Relaxed structures from a DFT study of a Si dangling bond (backed by two Si and one Ge, a centre of the Pb family) near the interface of SiO2 on Si0.75Ge0.25(001) strained to Si

They can include metastable forms and reference structures, such as a clean host or a free molecule. Learned potentials proposed many of the starting structures, and made any amorphous part.

A periodic cell (Ge20H5O69Si113, net moment 1 μB), relaxed in HSE06:
207
Lattice="10.8886 0 0 0 10.8886 0 0.5327 0.1803 30.2467" pbc="T T T"
O 2.827 8.193 0.177
O 8.329 2.714 0.275
Si 4.416 4.126 0.644
Si 1.67 7.098 0.612
Si 3.945 9.316 0.649
Si 1.292 1.273 0.72
Si 7.254 1.567 0.777
Si 7.469 7.38 0.785
Si 9.158 9.109 0.762
Si 9.447 3.78 0.856
Si 2.829 5.42 1.861
Si 2.827 0.03 1.985
Si 8.329 5.524 1.988
Si 0.106 8.2 1.977
Si 5.592 8.203 1.956
Si 5.685 2.77 2.06
Si 8.298 10.852 2.105
Si 0.058 2.605 2.183
Si 4.217 1.403 3.328
Si 1.514 4.069 3.321
Si 4.214 6.778 3.27
Si 7.003 4.148 3.405
Si 9.709 6.807 3.385
Si 1.477 9.547 3.355
Si 6.862 9.551 3.414
Si 9.621 1.279 3.524
Si 2.884 2.76 4.713
Ge 5.54 5.446 4.75
Si 2.88 8.17 4.66
Si 8.305 8.188 4.713
Si 8.318 2.756 4.781
Ge 0.151 5.408 4.761
Ge 0.129 10.818 4.845
Ge 5.514 10.912 4.79
Ge 1.544 6.831 6.132
Ge 6.952 6.84 6.147
Si 4.162 9.499 6.141
Ge 1.527 1.395 6.151
Ge 6.937 1.41 6.176
Si 4.196 4.077 6.159
Si 9.669 4.058 6.178
Si 9.614 9.476 6.194
Si 5.554 2.757 7.547
Si 2.876 5.444 7.542
Si 8.311 5.427 7.517
Si 5.548 8.194 7.526
Si 11.009 8.152 7.528
Si 2.852 10.87 7.529
Si 8.298 10.885 7.545
Si 11.019 2.724 7.555
Si 4.192 1.379 8.864
Si 9.642 1.37 8.911
Si 1.518 4.066 8.889
Si 6.956 4.082 8.893
Si 4.208 6.831 8.905
Si 9.656 6.79 8.875
Si 1.483 9.511 8.879
Si 6.921 9.534 8.89
Si 8.3 8.161 10.21
Si 2.887 2.735 10.259
Si 8.303 2.745 10.284
Ge 5.578 5.438 10.281
Ge 11.007 5.402 10.264
Si 2.852 8.199 10.268
Ge 5.531 10.91 10.265
Ge 11.001 10.858 10.285
Si 9.602 9.469 11.633
Ge 1.538 1.369 11.67
Ge 6.899 1.416 11.7
Si 4.223 4.062 11.678
Si 9.656 4.063 11.694
Ge 1.515 6.79 11.668
Ge 6.979 6.832 11.688
Si 4.164 9.568 11.671
Si 11.041 2.719 13.032
Si 10.934 8.103 13
Si 5.552 8.238 12.983
Si 8.238 10.819 12.975
Si 2.917 5.423 13.051
Si 8.334 5.43 13.085
Si 2.86 10.9 13.126
Si 5.535 2.782 13.15
Si 9.621 1.287 14.239
Si 4.267 6.881 14.35
Si 1.421 9.429 14.305
Si 1.555 4.054 14.388
Si 6.879 9.528 14.406
Si 4.18 1.42 14.546
Si 6.973 4.136 14.488
Si 9.637 6.801 14.486
Si 10.899 10.745 15.579
Si 8.374 2.647 15.672
Si 2.808 8.154 15.687
Ge 11.091 5.41 15.789
Ge 5.765 5.745 15.827
Si 8.248 8.214 15.791
Si 3.016 2.97 15.927
Ge 5.575 10.918 15.89
O 1.077 0.84 16.34
Si 10.078 3.61 16.945
Si 7.299 1.167 17.129
Si 4.199 4.601 17.06
Si 1.811 6.571 17.104
Si 3.96 9.608 17.059
Si 9.402 9.751 17.066
Si 0.809 1.999 17.439
O 2.311 2.62 17.422
Ge 6.913 7.188 17.496
O 3.02 5.601 17.628
O 8.366 10.909 17.62
O 5.019 3.981 18.321
H 9.636 3.99 18.299
O 6.809 2.028 18.424
O 1.088 7.208 18.413
O 9.987 8.962 18.378
Si 5.309 8.595 18.619
O 11.19 1.261 18.782
Si 6.315 3.416 19.088
O 7.54 4.486 19.138
Si 10.624 7.682 19.144
O 9.578 6.433 19.181
Si 8.002 6.035 19.38
O 5.93 9.87 19.459
O 4.735 7.564 19.764
Si 10.912 1.271 20.367
O 5.831 3.123 20.584
O 11.039 8.168 20.627
O 9.326 1.212 20.738
O 0.662 2.632 20.919
O 4.64 0.81 21.008
O 7.749 6.328 20.968
Si 5.633 10.432 20.954
O 0.691 10.804 20.966
O 3.25 2.992 21.238
Si 4.562 7.697 21.374
Si 4.707 2.364 21.452
Si 10.923 9.46 21.589
O 7.032 10.917 21.568
O 1.591 4.988 21.654
O 3.044 7.286 21.736
Si 8.588 0.268 21.841
Si 1.781 3.37 21.806
O 4.926 9.226 21.781
O 9.343 9.728 21.834
O 5.536 6.712 22.192
Si 7.023 6.131 22.408
Si 2.331 6.098 22.567
O 6.974 4.576 22.871
O 5.209 2.547 22.98
O 0.767 9.178 22.989
O 8.735 0.949 23.288
O 1.534 2.838 23.306
O 3.473 5.277 23.363
O 7.727 6.973 23.599
O 1.338 6.724 23.667
Si 6.197 3.513 23.824
H 1.972 3.255 24.052
Si 0.662 8.096 24.177
O 10.023 7.778 24.505
Si 8.086 1.218 24.732
O 7.204 2.57 24.659
O 5.327 4.354 24.898
Si 3.918 5.129 24.896
Si 8.588 7.241 24.942
O 7.179 10.823 25.169
O 1.372 8.671 25.489
O 2.739 4.226 25.554
O 4.06 6.577 25.576
O 9.315 1.464 25.75
O 8.739 5.843 25.76
O 7.946 8.386 25.899
O 5.434 8.841 25.971
H 2.841 10.629 26.116
Si 6.876 9.574 26.164
O 0.758 2.702 26.403
Si 4.538 7.672 26.667
Si 2.143 9.462 26.664
Si 10.152 2.252 26.875
Si 2.031 3.584 26.856
O 9.359 3.63 27.219
Si 8.975 5.209 27.231
O 3.235 8.41 27.282
O 3.121 2.645 27.582
O 5.302 4.166 27.667
O 6.915 10.2 27.663
O 1.619 4.793 27.83
O 5.39 6.847 27.781
O 1.079 9.969 27.775
O 10.184 6.042 27.944
O 5.363 1.463 28
O 10.34 1.196 28.097
O 7.604 5.387 28.058
Si 4.569 2.843 28.265
Si 6.024 5.463 28.341
Si 6.152 0.249 28.739
Si 0.579 5.543 28.805
Si 11.02 10.782 28.799
O 9.924 9.763 29.432
O 1.389 6.737 29.531
H 7.724 7.32 29.598
O 5.112 10.211 29.564
O 7.222 0.952 29.715
O 4.41 3.152 29.846
O 10.912 4.476 29.872
O 5.777 5.377 29.946
H 2.382 2.402 30.004
O 0.969 0.366 30.091

A periodic cell (Ge20H5O69Si113, charge -1), relaxed in HSE06:
207
Lattice="10.8886 0 0 0 10.8886 0 0.5327 0.1803 30.2467" pbc="T T T"
O 2.829 8.189 0.175
O 8.33 2.71 0.275
Si 4.419 4.125 0.643
Si 1.672 7.094 0.615
Si 1.296 1.272 0.722
Si 3.947 9.312 0.651
Si 7.255 1.564 0.779
Si 7.474 7.379 0.789
Si 9.164 9.11 0.764
Si 9.447 3.777 0.858
Si 2.832 5.417 1.864
Si 2.828 0.026 1.988
Si 8.332 5.521 1.993
Si 0.109 8.197 1.981
Si 5.595 8.2 1.96
Si 5.686 2.768 2.062
Si 8.3 10.849 2.108
Si 0.058 2.6 2.185
Si 4.219 1.399 3.333
Si 1.516 4.064 3.325
Si 4.217 6.775 3.276
Si 7.005 4.145 3.41
Si 9.712 6.804 3.391
Si 1.48 9.543 3.362
Si 6.865 9.548 3.42
Si 9.622 1.276 3.53
Si 2.885 2.756 4.72
Si 2.883 8.167 4.669
Si 8.308 8.185 4.72
Si 8.32 2.753 4.789
Ge 0.155 5.405 4.769
Ge 5.543 5.442 4.758
Ge 5.516 10.909 4.798
Ge 0.131 10.816 4.852
Ge 1.549 6.828 6.143
Ge 1.528 1.392 6.161
Ge 6.94 1.406 6.186
Si 4.198 4.073 6.168
Si 9.672 4.055 6.187
Ge 6.955 6.837 6.157
Si 4.165 9.496 6.152
Si 9.617 9.472 6.203
Si 8.315 5.424 7.529
Si 11.013 8.149 7.539
Si 5.553 8.191 7.539
Si 2.853 10.868 7.54
Si 0.134 2.723 7.567
Si 5.556 2.753 7.559
Si 2.881 5.44 7.553
Si 8.302 10.88 7.556
Si 4.192 1.375 8.877
Si 9.646 1.366 8.924
Si 1.523 4.064 8.903
Si 6.958 4.079 8.906
Si 4.213 6.827 8.92
Si 9.661 6.786 8.887
Si 1.486 9.508 8.895
Si 6.926 9.53 8.905
Si 8.308 8.157 10.226
Si 2.892 2.733 10.276
Si 8.304 2.739 10.297
Ge 5.583 5.434 10.3
Ge 11.014 5.402 10.279
Si 2.858 8.197 10.283
Ge 5.529 10.903 10.277
Ge 11.003 10.855 10.303
Ge 1.549 1.36 11.688
Ge 6.891 1.412 11.711
Si 4.223 4.062 11.701
Si 9.661 4.058 11.703
Ge 1.52 6.793 11.687
Ge 6.983 6.833 11.705
Si 9.604 9.469 11.655
Si 4.17 9.561 11.696
Si 11.043 2.711 13.041
Si 10.956 8.119 13.024
Si 5.561 8.23 13.011
Si 8.211 10.804 12.989
Si 2.926 5.436 13.074
Si 8.343 5.426 13.093
Si 5.53 2.769 13.172
Si 2.867 10.895 13.154
Si 9.609 1.271 14.227
Si 1.563 4.049 14.392
Si 4.262 6.897 14.392
Si 1.466 9.404 14.356
Si 6.982 4.126 14.491
Si 9.652 6.802 14.487
Si 6.861 9.534 14.452
Si 4.206 1.387 14.589
Si 10.905 10.746 15.567
Si 8.374 2.632 15.672
Ge 11.116 5.427 15.787
Ge 5.785 5.741 15.829
Si 2.916 8.239 15.783
Si 8.257 8.204 15.793
Si 3.019 2.957 15.933
Ge 5.504 10.832 15.987
O 1.018 0.94 16.271
Si 10.062 3.645 16.939
Si 7.274 1.143 17.115
Si 4.206 4.596 17.052
Si 1.85 6.607 17.088
Si 9.412 9.754 17.06
Si 3.692 9.853 17.295
Si 0.785 2.04 17.428
O 2.292 2.648 17.426
Ge 6.886 7.222 17.499
O 3.029 5.597 17.617
O 8.375 10.909 17.61
O 5.016 3.971 18.32
H 9.597 4.038 18.279
O 6.828 2.032 18.417
O 1.094 7.191 18.41
O 10.001 8.969 18.378
Si 5.226 8.643 18.531
O 11.174 1.263 18.758
Si 6.321 3.414 19.076
O 7.53 4.5 19.141
Si 10.632 7.678 19.128
O 9.576 6.439 19.173
Si 7.992 6.056 19.357
O 5.953 9.851 19.432
O 4.724 7.575 19.715
Si 10.911 1.266 20.34
O 5.84 3.116 20.577
O 11.045 8.158 20.621
O 9.327 1.21 20.729
O 0.663 2.623 20.905
Si 5.639 10.415 20.91
O 0.689 10.802 20.949
O 4.648 0.798 20.993
O 7.766 6.334 20.963
O 3.256 2.982 21.232
Si 4.563 7.697 21.315
Si 4.715 2.35 21.431
O 1.596 4.979 21.639
Si 10.925 9.456 21.567
O 7.03 10.909 21.554
O 3.048 7.281 21.71
Si 8.584 0.26 21.819
Si 1.785 3.36 21.786
O 4.93 9.217 21.754
O 9.345 9.723 21.823
O 5.527 6.703 22.15
Si 7.014 6.134 22.381
Si 2.337 6.098 22.538
O 6.968 4.58 22.861
O 5.21 2.539 22.967
O 0.763 9.182 22.978
O 8.731 0.937 23.275
O 1.532 2.837 23.292
O 3.471 5.277 23.352
O 1.341 6.723 23.642
O 7.699 6.971 23.596
Si 6.194 3.51 23.803
H 1.978 3.26 24.029
Si 0.656 8.089 24.151
O 10.016 7.764 24.478
O 7.206 2.573 24.644
Si 8.085 1.22 24.713
O 5.322 4.342 24.888
Si 3.921 5.128 24.879
Si 8.579 7.239 24.922
O 7.179 10.829 25.171
O 1.353 8.653 25.478
O 2.739 4.235 25.552
O 4.07 6.574 25.565
O 9.316 1.469 25.733
O 8.737 5.847 25.754
O 7.952 8.389 25.888
O 5.438 8.842 25.972
H 2.826 10.617 26.088
Si 6.88 9.575 26.158
O 0.761 2.702 26.399
Si 2.132 9.45 26.643
Si 4.54 7.669 26.657
Si 2.034 3.585 26.849
Si 10.152 2.251 26.862
O 9.36 3.631 27.209
Si 8.975 5.211 27.221
O 3.23 8.405 27.264
O 3.125 2.646 27.576
O 5.31 4.161 27.662
O 6.919 10.197 27.662
O 1.621 4.788 27.832
O 5.386 6.844 27.777
O 1.076 9.964 27.761
O 10.186 6.039 27.938
O 5.363 1.458 28
O 10.337 1.192 28.082
O 7.606 5.39 28.052
Si 4.573 2.841 28.26
Si 6.026 5.462 28.336
Si 6.155 0.245 28.738
Si 0.578 5.54 28.804
Si 11.024 10.782 28.789
O 9.932 9.766 29.433
O 1.389 6.732 29.532
H 7.73 7.318 29.601
O 5.115 10.206 29.563
O 7.223 0.95 29.715
O 4.415 3.152 29.841
O 10.908 4.474 29.869
O 5.78 5.376 29.941
H 2.393 2.41 30.019
O 0.983 0.375 30.07

A periodic cell (Ge40H11O138Si226, charge +1), relaxed in HSE06:
415
Lattice="10.8886 10.8886 0 -10.8886 10.8886 0 0.5327 0.1803 30.2467" pbc="T T T"
O -8.064 8.193 0.176
O 2.825 8.193 0.176
O -2.555 2.708 0.276
O -2.555 13.598 0.275
Si 1.668 7.098 0.61
Si -6.944 9.315 0.645
Si 3.945 9.314 0.645
Si -6.472 15.012 0.641
Si 4.416 15.013 0.642
Si 1.668 17.987 0.61
Si -9.599 12.157 0.718
Si 1.291 12.156 0.717
Si -3.424 7.373 0.782
Si -1.733 9.106 0.757
Si -3.632 12.452 0.774
Si 7.257 12.451 0.775
Si -3.423 18.261 0.783
Si -1.733 19.995 0.758
Si -1.438 3.777 0.853
Si -1.438 14.666 0.853
Si 2.831 5.421 1.859
Si 2.831 16.31 1.859
Si -2.562 5.518 1.987
Si -5.297 8.2 1.954
Si 0.101 8.201 1.976
Si 5.592 8.2 1.955
Si -8.061 10.917 1.983
Si 2.828 10.917 1.984
Si -2.561 16.406 1.989
Si 0.102 19.089 1.976
Si -2.586 10.848 2.103
Si 8.303 10.848 2.105
Si -5.205 13.652 2.057
Si 5.684 13.652 2.057
Si 0.066 2.608 2.182
Si 0.066 13.495 2.181
Si 1.519 4.068 3.318
Si -6.677 6.78 3.266
Si 4.212 6.779 3.267
Si -9.411 9.546 3.35
Si 1.477 9.545 3.35
Si -6.673 12.291 3.324
Si 4.215 12.292 3.324
Si 1.518 14.957 3.317
Si -3.889 4.144 3.4
Si -1.182 6.805 3.381
Si -4.025 9.549 3.409
Si 6.864 9.548 3.41
Si -3.889 15.032 3.401
Si -1.181 17.693 3.381
Si -1.265 12.171 3.518
Si 9.625 12.171 3.519
Si -8.012 8.169 4.663
Si -2.585 8.185 4.713
Si 2.876 8.168 4.662
Si -8.006 13.644 4.715
Si 2.882 13.646 4.715
Ge -5.348 16.336 4.744
Ge 5.541 16.337 4.743
Si -2.584 19.073 4.714
Si -2.572 2.754 4.78
Ge 0.152 5.407 4.754
Ge 0.13 10.82 4.837
Ge -5.373 10.912 4.782
Ge 5.516 10.913 4.782
Si -2.573 13.641 4.781
Ge 0.153 16.296 4.755
Ge 0.132 21.709 4.838
Ge -3.94 6.838 6.145
Ge 1.541 6.826 6.13
Si -6.724 9.502 6.134
Si 4.164 9.503 6.132
Ge 1.522 12.281 6.15
Ge -3.939 17.724 6.145
Ge 1.542 17.715 6.131
Si -1.217 4.059 6.169
Si -1.272 9.478 6.185
Ge -9.363 12.278 6.152
Ge -3.954 12.293 6.174
Ge 6.935 12.295 6.173
Si -1.217 14.947 6.169
Si -6.689 14.966 6.151
Si 4.198 14.969 6.15
Si -1.269 20.366 6.186
Si -2.575 5.426 7.512
Si 2.877 5.439 7.538
Si -5.342 8.196 7.526
Si 0.117 8.151 7.524
Si 5.546 8.196 7.521
Si -8.032 10.867 7.529
Si -2.59 10.881 7.543
Si 2.853 10.869 7.525
Si 8.301 10.882 7.54
Si -5.336 13.645 7.545
Si 5.553 13.649 7.542
Si -2.574 16.312 7.515
Si 2.879 16.331 7.541
Si 0.12 19.04 7.526
Si 0.129 2.725 7.552
Si 0.128 13.615 7.554
Si 1.521 4.062 8.885
Si -1.237 6.792 8.87
Si 4.206 6.83 8.896
Si -3.966 9.53 8.889
Si 1.483 9.509 8.871
Si 6.925 9.53 8.882
Si -6.695 12.267 8.863
Si -1.252 12.261 8.906
Si 4.187 12.274 8.855
Si 9.639 12.26 8.906
Si -3.927 14.963 8.888
Si 1.52 14.956 8.885
Si 6.958 14.971 8.885
Si -1.233 17.678 8.871
Si 4.206 17.722 8.904
Si 1.488 20.394 8.876
Si -2.593 8.156 10.216
Ge 5.534 10.917 10.248
Si -2.589 19.047 10.211
Ge 0.118 5.402 10.255
Si 2.846 8.193 10.262
Ge -5.353 10.911 10.266
Ge 0.11 10.856 10.275
Si -8.005 13.616 10.262
Si -2.588 13.63 10.292
Si 2.887 13.626 10.26
Si 8.302 13.637 10.282
Ge -5.31 16.323 10.27
Ge 0.124 16.296 10.264
Ge 5.583 16.33 10.276
Si 2.851 19.086 10.275
Ge 0.118 21.749 10.275
Si -1.288 9.474 11.628
Si 4.164 9.572 11.645
Si -1.276 20.355 11.623
Si -1.233 4.067 11.688
Ge -3.914 6.829 11.693
Ge 1.511 6.786 11.664
Si -6.722 9.569 11.669
Ge -9.352 12.251 11.671
Ge -3.987 12.298 11.71
Ge 1.528 12.261 11.656
Ge 6.89 12.311 11.69
Si -6.657 14.944 11.669
Si -1.228 14.953 11.689
Si 4.223 14.959 11.674
Ge -3.907 17.707 11.679
Ge 1.517 17.678 11.678
Si 0.147 2.717 13.026
Si 2.905 5.403 13.039
Si 0.04 8.099 12.994
Si -5.339 8.238 12.988
Si 5.544 8.239 12.961
Si -2.644 10.814 12.991
Si 8.248 10.833 12.95
Si 0.153 13.607 13.034
Si 0.05 18.999 13.009
Si -2.554 5.425 13.086
Si -8.027 10.898 13.127
Si 2.861 10.901 13.099
Si -2.552 16.314 13.085
Si 2.923 16.314 13.064
Si -5.357 13.666 13.158
Si 5.536 13.679 13.15
Si -1.256 12.175 14.248
Si 9.615 12.178 14.235
Si 4.279 6.855 14.317
Si 1.411 9.455 14.274
Si 1.428 20.322 14.315
Si 1.552 4.04 14.392
Si -4.011 9.524 14.415
Si 6.904 9.511 14.36
Si 1.559 14.936 14.39
Si 4.263 17.778 14.364
Si -1.255 6.805 14.486
Si 4.151 12.32 14.522
Si -3.903 15.008 14.483
Si 6.97 15.027 14.495
Si -1.244 17.681 14.483
Si -6.712 12.302 14.553
Si 2.749 8.103 15.641
Si 0.019 10.745 15.599
Si 10.905 10.763 15.577
Si -2.507 13.526 15.685
Si 8.381 13.543 15.675
Si 2.807 19.044 15.705
Ge 0.195 5.403 15.783
Ge 5.759 5.728 15.816
Ge -5.119 5.753 15.839
Si -2.641 8.21 15.8
Si 8.267 8.231 15.783
Ge 5.626 10.966 15.838
Ge 0.206 16.287 15.798
Si 3.007 2.96 15.936
Ge -5.311 10.911 15.893
Si 3.018 13.863 15.941
O 1.064 0.899 16.306
O 1.11 11.698 16.366
Si 4.225 9.367 16.841
Si -0.817 3.623 16.962
Si -0.799 14.484 16.957
Si 4.193 4.594 17.066
Si 1.79 6.545 17.12
Si -6.927 9.613 17.094
Si -1.488 9.745 17.076
Si 9.417 9.767 17.072
Si -3.592 12.049 17.133
Si 7.326 12.073 17.146
Si 4.205 15.497 17.075
Si 1.806 17.456 17.111
Si 0.801 2.018 17.447
O 2.307 2.635 17.441
O 2.326 13.497 17.436
Ge -3.958 7.18 17.513
Ge 6.921 7.183 17.46
Si 0.823 12.873 17.452
O 3.025 5.609 17.636
O -2.518 10.909 17.626
O 8.366 10.908 17.635
O 3.016 16.486 17.637
H -7.861 10.546 17.781
H -1.27 4.013 18.307
O -5.874 14.87 18.324
H -1.231 14.859 18.316
O 5.018 14.87 18.335
O 1.092 7.218 18.418
O -0.901 8.959 18.388
O -4.081 12.918 18.423
O 6.8 12.916 18.43
O 1.078 18.09 18.419
O -0.899 19.856 18.379
Si -5.555 8.575 18.625
Si 5.339 8.581 18.678
O 0.292 1.246 18.771
O 0.317 12.139 18.795
Si -4.577 14.302 19.09
Si 6.313 14.307 19.106
O -3.359 15.386 19.12
Si -0.27 18.573 19.149
O -3.347 4.481 19.155
O -1.3 6.427 19.199
Si -0.264 7.683 19.161
O -1.336 17.335 19.167
Si -2.878 6.03 19.394
Si -2.897 16.923 19.394
O -4.959 9.868 19.458
O 5.88 9.9 19.468
O -6.136 7.55 19.773
O 4.751 7.553 19.792
Si 0.026 1.265 20.362
Si 0.03 12.16 20.381
O 0.164 8.174 20.636
O -5.051 14.017 20.588
O 5.829 14.001 20.597
O 0.134 19.051 20.634
O -1.557 12.096 20.741
O 9.329 12.103 20.738
O 0.676 2.627 20.898
O 0.661 13.529 20.922
O -3.138 6.329 20.978
Si -5.251 10.429 20.955
Si 5.618 10.447 20.985
O -10.2 10.796 20.956
O 0.702 10.808 20.982
O -6.239 11.7 21.004
O 4.621 11.705 21.042
O -3.158 17.219 20.972
O -7.63 13.883 21.237
O 3.246 13.897 21.245
Si -6.321 7.693 21.381
Si 4.561 7.692 21.412
Si -6.175 13.252 21.456
Si 4.697 13.266 21.475
Si 0.044 9.463 21.606
O -3.849 10.91 21.566
O 7.034 10.919 21.558
Si 0.031 20.348 21.595
O 1.592 4.984 21.651
O 3.042 7.281 21.743
O 1.582 15.887 21.663
O 3.047 18.174 21.734
Si 1.786 3.365 21.8
O -5.96 9.225 21.781
O 4.926 9.225 21.796
O -1.537 9.728 21.845
O 9.34 9.734 21.84
Si -2.297 11.155 21.848
Si 8.589 11.165 21.845
Si 1.775 14.27 21.816
O -5.35 6.71 22.204
O 5.539 6.713 22.222
Si -3.863 6.13 22.42
Si -3.861 17.016 22.429
Si 2.325 6.09 22.575
Si 2.333 16.993 22.574
O -3.91 4.574 22.878
O -3.909 15.461 22.88
O 0.779 9.176 23.001
O -5.672 13.433 22.982
O 5.203 13.447 22.998
O 0.767 20.07 22.991
O 1.53 2.827 23.295
O -2.154 11.843 23.29
O 8.724 11.852 23.288
O 1.528 13.731 23.311
O 3.472 5.273 23.364
O 3.474 16.166 23.365
O -3.158 6.975 23.605
O -3.143 17.864 23.6
O 1.331 6.717 23.669
O 1.347 17.623 23.676
Si -4.688 14.397 23.834
Si 6.199 14.409 23.84
H 1.962 3.239 24.047
H 1.963 14.146 24.061
Si 0.663 8.092 24.189
Si 0.67 18.994 24.187
O -0.866 7.783 24.51
O -0.856 18.673 24.518
Si -2.801 12.103 24.738
Si 8.082 12.108 24.739
O -3.683 13.456 24.669
O 7.199 13.461 24.673
Si 3.916 5.125 24.9
Si -2.298 7.241 24.95
O -5.562 15.242 24.899
O 5.331 15.259 24.907
Si 3.916 16.023 24.901
Si -2.289 18.131 24.952
O -3.707 10.817 25.167
O 7.178 10.819 25.164
O 2.735 4.219 25.55
O 1.377 8.658 25.5
O 1.383 19.58 25.49
O 4.056 6.574 25.578
O 2.739 15.111 25.552
O 4.048 17.471 25.58
O -2.146 5.84 25.76
O -1.571 12.346 25.754
O 9.314 12.348 25.752
O -2.145 16.73 25.761
O -2.941 8.383 25.907
O 7.95 8.386 25.902
O -5.454 8.838 25.969
O 5.437 8.834 25.965
H -8.036 10.643 26.132
H 2.841 10.625 26.114
Si -4.013 9.571 26.166
Si 6.875 9.571 26.163
O 0.756 2.696 26.401
O 0.76 13.587 26.4
Si -6.351 7.674 26.67
Si 4.541 7.669 26.668
Si -8.736 9.474 26.673
Si 2.149 9.459 26.671
Si -0.737 2.249 26.878
Si 2.029 3.579 26.855
Si -0.733 13.136 26.877
Si 2.032 14.469 26.855
O -1.529 3.628 27.219
Si -1.913 5.207 27.231
O -1.526 14.515 27.218
Si -1.911 16.094 27.231
O -7.65 8.416 27.289
O 3.243 8.41 27.288
O -7.768 13.53 27.579
O 3.122 13.53 27.58
O -3.974 10.201 27.663
O 6.912 10.2 27.661
O -5.588 15.053 27.665
O 5.301 15.053 27.667
O 1.618 4.791 27.826
O -5.499 6.845 27.78
O 5.395 6.844 27.779
O 1.086 9.968 27.782
O 1.62 15.679 27.829
O 1.085 20.863 27.783
O -0.704 6.042 27.943
O -0.703 16.93 27.942
O -5.526 12.353 28
O 5.364 12.353 28.002
O -3.285 5.386 28.056
O -0.543 12.083 28.1
O 10.338 12.084 28.101
O -3.283 16.27 28.056
Si -6.322 13.731 28.263
Si 4.568 13.731 28.264
Si -4.862 16.348 28.34
Si 6.025 16.35 28.34
Si -4.737 11.139 28.738
Si 6.152 11.138 28.738
Si 0.58 5.543 28.801
Si 0.131 10.778 28.802
Si 11.016 10.781 28.803
Si 0.581 16.431 28.802
O -0.968 9.756 29.426
O 9.92 9.756 29.427
O 1.393 6.734 29.527
O 1.392 17.624 29.527
H -3.171 7.312 29.597
O -5.779 10.212 29.561
O 5.111 10.21 29.561
H -3.17 18.199 29.598
O -3.666 11.839 29.714
O 7.224 11.837 29.715
O -6.486 14.042 29.844
O 4.403 14.042 29.846
O 0.024 4.476 29.868
O 0.024 15.366 29.869
O -5.108 16.262 29.945
O 5.779 16.264 29.946
H 2.379 2.388 29.991
H 2.379 13.275 29.99
O 0.957 11.245 30.105
O -9.937 11.25 30.106
